Relaxed surfaces of Zn19S18 (P3m1)

Miller indices refer to the conventional cell with roughly a = 3.8 Å, c = 58.3 Å. A slab's termination, or an adsorbate's site, needn't be the most stable one. Unless it was free, the lattice is the bulk crystal's, which may come from another functional.

A (0001) slab (36 S and 38 Zn atoms), relaxed in r2SCAN with the first 60 atoms held:
74
Lattice="3.8079 0 0 0 6.5955 0 0 0 70.062" pbc="T T F"
S 0 2.198 12.466
S 1.904 5.496 12.466
Zn 1.904 1.099 13.25
Zn 0 4.397 13.25
S 1.904 1.099 15.578
S 0 4.397 15.578
Zn 0 0 16.364
Zn 1.904 3.298 16.364
S 0 0 18.691
S 1.904 3.298 18.691
Zn 0 2.198 19.476
Zn 1.904 5.496 19.476
S 0 2.198 21.804
S 1.904 5.496 21.804
Zn 1.904 1.099 22.589
Zn 0 4.397 22.589
S 1.904 1.099 24.917
S 0 4.397 24.917
Zn 0 0 25.702
Zn 1.904 3.298 25.702
S 0 0 28.03
S 1.904 3.298 28.03
Zn 0 2.198 28.815
Zn 1.904 5.496 28.815
S 0 2.198 31.143
S 1.904 5.496 31.143
Zn 1.904 1.099 31.928
Zn 0 4.397 31.928
S 1.904 1.099 34.256
S 0 4.397 34.256
Zn 0 0 35.042
Zn 1.904 3.298 35.042
S 0 0 37.369
S 1.904 3.298 37.369
Zn 0 2.198 38.155
Zn 1.904 5.496 38.155
S 0 2.198 40.483
S 1.904 5.496 40.483
Zn 1.904 1.099 41.268
Zn 0 4.397 41.268
S 1.904 1.099 43.596
S 0 4.397 43.596
Zn 0 0 44.382
Zn 1.904 3.298 44.382
S 0 0 46.709
S 1.904 3.298 46.709
Zn 0 2.198 47.495
Zn 1.904 5.496 47.495
S 0 2.198 49.823
S 1.904 5.496 49.823
Zn 1.904 1.099 50.609
Zn 0 4.397 50.609
S 1.904 1.099 52.936
S 0 4.397 52.936
Zn 0 0 53.722
Zn 1.904 3.298 53.722
S 0 0 56.05
S 1.904 3.298 56.05
Zn 0 2.198 56.836
Zn 1.904 5.496 56.836
Zn 1.904 4.283 7.168
Zn 0 5.614 7.209
S 0 0.033 9.337
S 1.904 3.296 9.315
Zn 0 2.235 10.123
Zn 1.904 5.52 10.147
S 0 2.201 59.17
S 1.904 5.495 59.171
Zn 1.904 1.109 59.937
Zn 0 4.389 59.985
S 1.904 1.133 62.32
S 0 4.307 62.331
Zn 0 6.52 62.499
Zn 1.904 3.321 63.454

A (10-10) slab (72 S and 76 Zn atoms), relaxed in r2SCAN with the first 49 atoms held:
148
Lattice="3.8079 0 0 0 58.5466 0 0 0 26.0317" pbc="T T F"
Zn 1.904 8.652 11.367
S 1.904 10.979 11.367
Zn 1.904 17.99 11.367
S 1.904 20.318 11.367
Zn 1.904 27.329 11.367
S 1.904 29.657 11.367
Zn 1.904 36.669 11.367
S 1.904 38.997 11.367
Zn 1.904 46.01 11.367
S 1.904 48.338 11.367
Zn 1.904 55.35 11.367
S 1.904 57.678 11.367
Zn 0 2.371 12.466
S 0 4.751 12.466
Zn 0 11.765 12.466
S 0 14.092 12.466
Zn 0 21.103 12.466
S 0 23.431 12.466
Zn 0 30.443 12.466
S 0 32.771 12.466
Zn 0 39.783 12.466
S 0 42.111 12.466
Zn 0 49.123 12.466
S 0 51.451 12.466
Zn 0 58.493 12.466
Zn 1.904 5.543 13.565
S 1.904 7.867 13.565
Zn 1.904 14.877 13.565
S 1.904 17.205 13.565
Zn 1.904 24.216 13.565
S 1.904 26.544 13.565
Zn 1.904 33.556 13.565
S 1.904 35.884 13.565
Zn 1.904 42.896 13.565
S 1.904 45.224 13.565
Zn 1.904 52.237 13.565
S 1.904 54.565 13.565
Zn 0 8.652 14.665
S 0 10.979 14.665
Zn 0 17.99 14.665
S 0 20.318 14.665
Zn 0 27.329 14.665
S 0 29.657 14.665
Zn 0 36.669 14.665
S 0 38.997 14.665
Zn 0 46.01 14.665
S 0 48.338 14.665
Zn 0 55.35 14.665
S 0 57.678 14.665
S 1.904 8.105 6.729
S 1.904 17.401 6.7
S 1.904 26.734 6.702
S 1.904 36.076 6.704
S 1.904 45.437 6.714
S 1.904 54.956 6.777
Zn 1.904 15.606 7.807
Zn 1.904 24.938 7.807
Zn 1.904 34.279 7.808
Zn 1.904 43.638 7.816
Zn 1.904 6.339 7.888
Zn 0 8.908 7.871
S 0 11.165 7.93
Zn 0 18.22 7.853
S 0 20.475 7.917
Zn 0 27.554 7.856
S 0 29.81 7.917
Zn 0 36.896 7.857
S 0 39.151 7.918
Zn 0 46.257 7.867
S 0 48.515 7.925
Zn 1.904 53.152 7.894
Zn 0 55.787 7.902
S 0 58.075 7.968
Zn 1.904 11.56 9.076
Zn 1.904 20.881 9.071
Zn 1.904 30.219 9.07
Zn 1.904 39.562 9.071
Zn 1.904 48.921 9.075
S 1.904 4.635 9.188
S 1.904 51.469 9.239
Zn 1.904 58.322 9.153
S 1.904 14.056 9.286
S 1.904 23.381 9.28
S 1.904 32.72 9.279
S 1.904 42.066 9.275
S 0 7.892 10.191
S 0 17.266 10.177
S 0 26.598 10.176
S 0 35.937 10.176
S 0 45.28 10.177
S 0 54.652 10.162
Zn 0 5.538 10.273
Zn 0 33.621 10.35
Zn 0 42.962 10.35
Zn 0 52.313 10.349
Zn 0 14.952 10.352
Zn 0 24.282 10.35
Zn 1.904 2.087 10.61
Zn 1.904 0.124 15.631
Zn 1.904 2.501 15.682
Zn 1.904 11.834 15.734
Zn 1.904 21.175 15.735
Zn 1.904 30.515 15.735
Zn 1.904 39.856 15.735
Zn 1.904 49.21 15.734
S 1.904 4.782 15.768
S 1.904 14.133 15.765
S 1.904 23.474 15.764
S 1.904 32.815 15.764
S 1.904 42.156 15.764
S 1.904 51.51 15.768
S 0 7.811 16.864
S 0 17.164 16.869
S 0 26.507 16.868
S 0 35.848 16.869
S 0 45.193 16.869
S 0 54.572 16.882
Zn 0 5.372 17.102
Zn 0 14.722 17.08
Zn 0 24.066 17.08
Zn 0 33.407 17.08
Zn 0 42.752 17.081
Zn 0 52.133 17.085
Zn 1.904 55.66 17.442
Zn 1.904 8.843 17.492
Zn 1.904 18.195 17.492
Zn 1.904 27.537 17.493
Zn 1.904 36.879 17.493
Zn 1.904 46.228 17.49
S 1.904 11.018 18.013
S 1.904 20.369 18.016
S 1.904 29.711 18.017
S 1.904 39.053 18.017
S 1.904 48.402 18.013
S 1.904 57.831 17.953
Zn 0 0.626 18.262
Zn 0 12.208 18.673
Zn 0 21.558 18.676
Zn 0 30.9 18.677
Zn 0 40.243 18.676
Zn 0 49.596 18.667
Zn 0 2.897 18.828
S 0 14.266 19.238
S 0 23.617 19.238
S 0 32.959 19.239
S 0 42.301 19.239
S 0 51.651 19.238
S 0 4.976 19.264

A (01-11) slab (72 S and 76 Zn atoms), relaxed in r2SCAN with the first 53 atoms held:
148
Lattice="3.8079 0 0 -1.9039 58.6394 0 0 0 26.9715" pbc="T T F"
S 0 45.4 11.185
S 1.904 23.579 11.313
Zn 0 43.076 11.316
Zn 1.904 21.255 11.444
S 1.904 57.896 11.582
S 0 36.074 11.71
Zn 1.904 55.572 11.713
S 1.904 14.255 11.838
Zn 0 33.75 11.841
Zn 1.904 11.932 11.969
S 1.904 48.57 12.107
S 0 26.749 12.235
Zn 1.904 46.246 12.238
S 1.904 4.929 12.364
Zn 0 24.425 12.366
Zn 1.904 2.553 12.497
Zn 1.904 0.132 12.634
S 1.904 39.245 12.633
S 0 17.425 12.761
Zn 1.904 36.92 12.764
Zn 0 15.101 12.892
S 0 51.741 13.03
S 1.904 29.919 13.158
Zn 0 49.416 13.161
S 0 8.102 13.286
Zn 1.904 27.595 13.289
Zn 0 5.782 13.416
S 0 42.415 13.555
S 1.904 20.595 13.683
Zn 0 40.091 13.686
Zn 1.904 18.271 13.814
S 1.904 54.911 13.952
S 0 33.09 14.08
Zn 1.904 52.587 14.083
S 1.904 11.271 14.208
Zn 0 30.765 14.211
Zn 1.904 8.947 14.339
S 1.904 45.585 14.477
S 0 23.765 14.606
Zn 1.904 43.261 14.608
Zn 0 21.441 14.736
S 0 58.081 14.875
S 1.904 36.26 15.003
Zn 0 55.757 15.005
S 0 14.441 15.131
Zn 1.904 33.936 15.134
Zn 0 12.117 15.262
S 0 48.756 15.4
S 1.904 26.935 15.528
Zn 0 46.431 15.531
S 0 5.114 15.656
Zn 1.904 24.611 15.659
Zn 0 2.738 15.79
S 0 42.267 6.729
S 1.904 20.389 6.833
S 0 32.883 7.237
S 1.904 11.071 7.344
S 1.904 55.411 7.29
Zn 1.904 43.209 7.8
S 1.904 45.421 7.803
Zn 0 56.562 7.849
Zn 0 21.321 7.916
S 0 23.531 7.904
Zn 0 40.537 7.921
Zn 1.904 18.663 8.027
S 1.904 0.121 8.281
Zn 1.904 33.77 8.334
S 1.904 36.021 8.266
Zn 0 11.958 8.447
S 0 14.205 8.39
Zn 0 31.136 8.418
Zn 1.904 9.333 8.532
S 0 48.525 8.706
S 1.904 26.618 8.81
Zn 0 46.205 8.77
Zn 1.904 24.304 8.876
Zn 1.904 53.895 8.886
S 0 4.758 8.96
Zn 0 36.546 9.366
Zn 0 0.348 9.526
Zn 1.904 14.724 9.498
S 0 39.019 9.454
S 1.904 17.185 9.594
S 1.904 51.761 9.615
Zn 1.904 49.02 9.737
Zn 0 27.099 9.864
Zn 1.904 5.407 9.994
S 0 29.665 9.977
S 1.904 7.87 10.103
Zn 0 2.798 10.193
S 1.904 42.264 10.205
S 0 20.439 10.33
Zn 1.904 39.987 10.457
Zn 0 18.165 10.589
S 0 54.725 10.614
S 1.904 32.943 10.719
S 0 11.128 10.831
Zn 0 52.333 10.799
Zn 1.904 30.632 10.966
Zn 0 8.831 11.116
Zn 0 0.368 15.801
S 0 39.462 15.942
Zn 0 37.163 16.011
Zn 1.904 15.342 16.145
S 1.904 17.642 16.067
Zn 1.904 49.696 16.368
S 1.904 51.976 16.35
Zn 0 27.885 16.5
S 0 30.163 16.473
Zn 1.904 6.049 16.647
S 1.904 8.339 16.586
S 1.904 42.527 16.876
S 0 20.71 17.003
Zn 1.904 40.068 17.216
Zn 0 18.246 17.344
S 0 55.033 17.266
S 1.904 33.247 17.396
S 0 11.426 17.516
Zn 0 43.505 17.456
Zn 1.904 21.688 17.585
Zn 0 52.627 17.621
Zn 1.904 30.847 17.74
Zn 1.904 56.077 17.791
Zn 0 9.015 17.857
S 0 45.738 17.911
S 1.904 23.925 18.036
Zn 0 34.31 17.954
Zn 1.904 12.485 18.08
S 1.904 58.268 18.24
Zn 1.904 0.896 18.347
Zn 1.904 46.875 18.342
S 0 36.503 18.363
S 1.904 14.681 18.49
Zn 0 25.064 18.47
Zn 1.904 3.198 18.634
S 1.904 49.03 18.761
S 0 27.22 18.885
S 1.904 5.401 18.982
Zn 1.904 37.712 18.962
Zn 0 15.891 19.091
S 1.904 39.803 19.409
Zn 0 50.25 19.358
S 0 17.983 19.535
Zn 1.904 28.449 19.475
Zn 0 6.623 19.586
S 0 52.322 19.819
S 1.904 30.52 19.936
S 0 8.7 20.049

A (10-11) slab (72 S and 76 Zn atoms), relaxed in r2SCAN with the first 54 atoms held:
148
Lattice="3.8079 0 0 1.9039 58.6394 0 0 0 27.0185" pbc="T T F"
S 1.904 41.859 11.221
Zn 3.808 23.931 11.313
S 3.808 26.255 11.444
Zn 1.904 8.329 11.535
Zn 1.904 48.86 11.616
S 1.904 10.653 11.666
S 1.904 51.184 11.747
Zn 3.808 33.256 11.838
S 3.808 35.58 11.969
Zn 1.904 17.653 12.06
Zn 1.904 58.215 12.143
S 1.904 19.977 12.191
Zn 3.808 1.996 12.279
S 3.808 4.372 12.413
Zn 3.808 42.581 12.363
S 3.808 44.905 12.494
Zn 1.904 26.977 12.585
S 1.904 29.301 12.716
Zn 3.808 11.375 12.807
S 3.808 13.699 12.938
Zn 3.808 51.907 12.888
S 3.808 54.231 13.019
Zn 1.904 36.302 13.11
S 1.904 38.626 13.241
Zn 3.808 20.699 13.333
S 3.808 23.023 13.463
Zn 1.904 5.102 13.555
Zn 1.904 45.628 13.636
S 1.904 7.422 13.686
S 1.904 47.952 13.767
Zn 3.808 30.024 13.858
S 3.808 32.348 13.989
Zn 1.904 14.421 14.08
S 1.904 16.745 14.211
Zn 1.904 54.954 14.161
S 1.904 57.278 14.292
Zn 3.808 39.349 14.383
S 3.808 41.673 14.514
Zn 1.904 23.745 14.605
S 1.904 26.069 14.736
Zn 3.808 8.143 14.827
Zn 3.808 48.675 14.908
S 3.808 10.467 14.958
S 3.808 50.999 15.039
Zn 1.904 33.07 15.13
S 1.904 35.394 15.261
Zn 3.808 17.467 15.353
Zn 3.808 58.03 15.435
S 3.808 19.791 15.483
Zn 1.904 1.811 15.572
S 1.904 4.187 15.705
Zn 1.904 42.396 15.656
S 1.904 44.72 15.787
Zn 3.808 26.792 15.878
S 1.904 8.06 6.882
S 1.904 48.588 6.894
S 3.808 32.936 7.094
S 1.904 17.3 7.354
S 1.904 58.268 7.526
S 3.808 42.233 7.718
Zn 1.904 6.233 7.949
S 1.904 26.637 7.933
Zn 1.904 46.783 7.968
Zn 3.808 8.776 8.074
Zn 3.808 31.108 8.135
Zn 3.808 49.385 8.087
S 3.808 11.037 8.242
Zn 1.904 33.688 8.307
S 3.808 51.597 8.326
Zn 1.904 15.441 8.354
Zn 1.904 0.569 8.457
S 1.904 35.926 8.516
Zn 3.808 18.027 8.565
Zn 3.808 40.299 8.601
S 3.808 20.291 8.735
Zn 1.904 24.674 8.763
Zn 1.904 42.753 9.011
S 1.904 4.445 9.113
Zn 1.904 56.744 9.133
Zn 3.808 27.111 9.236
S 1.904 45.091 9.311
Zn 1.904 11.331 9.412
S 3.808 29.473 9.531
Zn 1.904 52.013 9.492
S 1.904 54.508 9.626
Zn 3.808 36.23 9.717
S 1.904 13.837 9.764
Zn 1.904 20.553 9.927
S 3.808 38.718 10.033
S 1.904 23.107 10.208
Zn 3.808 5.252 10.25
S 3.808 7.636 10.323
S 3.808 48.204 10.346
Zn 3.808 45.926 10.484
S 1.904 32.604 10.566
Zn 1.904 1.439 10.673
Zn 1.904 30.308 10.702
S 3.808 16.997 10.827
Zn 3.808 14.666 10.875
Zn 3.808 54.926 10.879
S 3.808 57.316 10.867
Zn 1.904 39.523 11.178
S 3.808 29.131 15.97
Zn 1.904 11.251 16.072
Zn 1.904 51.834 16.144
S 1.904 13.553 16.232
S 1.904 54.106 16.322
Zn 3.808 36.215 16.387
S 3.808 38.491 16.522
Zn 1.904 20.616 16.594
S 1.904 22.897 16.75
Zn 3.808 4.672 17.035
S 3.808 7.162 16.973
S 3.808 47.709 17.049
Zn 3.808 45.247 17.123
Zn 1.904 29.635 17.316
S 1.904 32.11 17.261
S 3.808 16.524 17.507
Zn 3.808 14.068 17.57
Zn 3.808 54.773 17.645
S 3.808 57.127 17.585
Zn 1.904 8.151 17.65
Zn 1.904 48.72 17.725
S 1.904 41.493 17.797
Zn 3.808 33.108 17.949
Zn 1.904 39.137 17.872
S 3.808 25.904 18.02
Zn 1.904 58.41 18.048
Zn 3.808 23.539 18.088
Zn 1.904 17.528 18.179
S 1.904 10.304 18.297
S 1.904 50.859 18.37
Zn 3.808 2.047 18.649
S 3.808 35.251 18.59
Zn 3.808 42.593 18.557
S 1.904 19.67 18.816
Zn 1.904 27.005 18.775
Zn 3.808 11.448 19.014
Zn 3.808 52.02 19.056
S 3.808 4.134 19.174
S 3.808 44.647 19.243
Zn 1.904 36.418 19.292
S 1.904 29.068 19.438
Zn 3.808 20.833 19.513
S 3.808 13.477 19.698
S 3.808 54.034 19.759
S 1.904 38.432 19.979
S 3.808 22.849 20.202

A (0001) slab (72 S and 76 Zn atoms), relaxed in r2SCAN with the first 120 atoms held:
148
Lattice="7.6158 0 0 3.8079 6.5955 0 0 0 70.062" pbc="T T F"
S 1.904 1.099 12.466
S 5.712 1.099 12.466
S 3.808 4.397 12.466
S 7.616 4.397 12.466
Zn 3.808 2.198 13.25
Zn 7.616 2.198 13.25
Zn 5.712 5.496 13.25
Zn 9.52 5.496 13.25
S 3.808 2.198 15.578
S 7.616 2.198 15.578
S 5.712 5.496 15.578
S 9.52 5.496 15.578
Zn 0 0 16.364
Zn 3.808 0 16.364
Zn 1.904 3.298 16.364
Zn 5.712 3.298 16.364
S 0 0 18.691
S 3.808 0 18.691
S 1.904 3.298 18.691
S 5.712 3.298 18.691
Zn 1.904 1.099 19.476
Zn 5.712 1.099 19.476
Zn 3.808 4.397 19.476
Zn 7.616 4.397 19.476
S 1.904 1.099 21.804
S 5.712 1.099 21.804
S 3.808 4.397 21.804
S 7.616 4.397 21.804
Zn 3.808 2.198 22.589
Zn 7.616 2.198 22.589
Zn 5.712 5.496 22.589
Zn 9.52 5.496 22.589
S 3.808 2.198 24.917
S 7.616 2.198 24.917
S 5.712 5.496 24.917
S 9.52 5.496 24.917
Zn 0 0 25.702
Zn 3.808 0 25.702
Zn 1.904 3.298 25.702
Zn 5.712 3.298 25.702
S 0 0 28.03
S 3.808 0 28.03
S 1.904 3.298 28.03
S 5.712 3.298 28.03
Zn 1.904 1.099 28.815
Zn 5.712 1.099 28.815
Zn 3.808 4.397 28.815
Zn 7.616 4.397 28.815
S 1.904 1.099 31.143
S 5.712 1.099 31.143
S 3.808 4.397 31.143
S 7.616 4.397 31.143
Zn 3.808 2.198 31.928
Zn 7.616 2.198 31.928
Zn 5.712 5.496 31.928
Zn 9.52 5.496 31.928
S 3.808 2.198 34.256
S 7.616 2.198 34.256
S 5.712 5.496 34.256
S 9.52 5.496 34.256
Zn 0 0 35.042
Zn 3.808 0 35.042
Zn 1.904 3.298 35.042
Zn 5.712 3.298 35.042
S 0 0 37.369
S 3.808 0 37.369
S 1.904 3.298 37.369
S 5.712 3.298 37.369
Zn 1.904 1.099 38.155
Zn 5.712 1.099 38.155
Zn 3.808 4.397 38.155
Zn 7.616 4.397 38.155
S 1.904 1.099 40.483
S 5.712 1.099 40.483
S 3.808 4.397 40.483
S 7.616 4.397 40.483
Zn 3.808 2.198 41.268
Zn 7.616 2.198 41.268
Zn 5.712 5.496 41.268
Zn 9.52 5.496 41.268
S 3.808 2.198 43.596
S 7.616 2.198 43.596
S 5.712 5.496 43.596
S 9.52 5.496 43.596
Zn 0 0 44.382
Zn 3.808 0 44.382
Zn 1.904 3.298 44.382
Zn 5.712 3.298 44.382
S 0 0 46.709
S 3.808 0 46.709
S 1.904 3.298 46.709
S 5.712 3.298 46.709
Zn 1.904 1.099 47.495
Zn 5.712 1.099 47.495
Zn 3.808 4.397 47.495
Zn 7.616 4.397 47.495
S 1.904 1.099 49.823
S 5.712 1.099 49.823
S 3.808 4.397 49.823
S 7.616 4.397 49.823
Zn 3.808 2.198 50.609
Zn 7.616 2.198 50.609
Zn 5.712 5.496 50.609
Zn 9.52 5.496 50.609
S 3.808 2.198 52.936
S 7.616 2.198 52.936
S 5.712 5.496 52.936
S 9.52 5.496 52.936
Zn 0 0 53.722
Zn 3.808 0 53.722
Zn 1.904 3.298 53.722
Zn 5.712 3.298 53.722
S 0 0 56.05
S 3.808 0 56.05
S 1.904 3.298 56.05
S 5.712 3.298 56.05
Zn 1.904 1.099 56.836
Zn 5.712 1.099 56.836
Zn 3.808 4.397 56.836
Zn 7.616 4.397 56.836
Zn 4.669 0.496 7.167
Zn 4.86 2.808 7.207
Zn 2.76 3.795 7.169
Zn 10.578 6.107 7.212
S 0.029 0.016 9.34
S 5.739 3.314 9.337
S 9.517 3.297 9.316
S 7.614 6.594 9.314
Zn 1.937 1.117 10.123
Zn 5.729 1.11 10.147
Zn 3.826 4.407 10.147
Zn 7.646 4.415 10.123
S 1.904 1.102 59.164
S 5.712 1.098 59.179
S 3.805 4.395 59.163
S 7.62 4.394 59.163
Zn 5.713 5.494 59.901
Zn 3.793 2.207 59.988
Zn 7.63 2.206 59.989
Zn 9.52 5.479 59.991
S 3.678 2.274 62.324
S 7.747 2.274 62.325
S 9.521 5.348 62.327
S 5.714 5.494 62.293
Zn 3.922 0.067 62.449
Zn 7.505 0.066 62.447
Zn 5.713 3.165 62.447
Zn 1.914 3.278 65.22
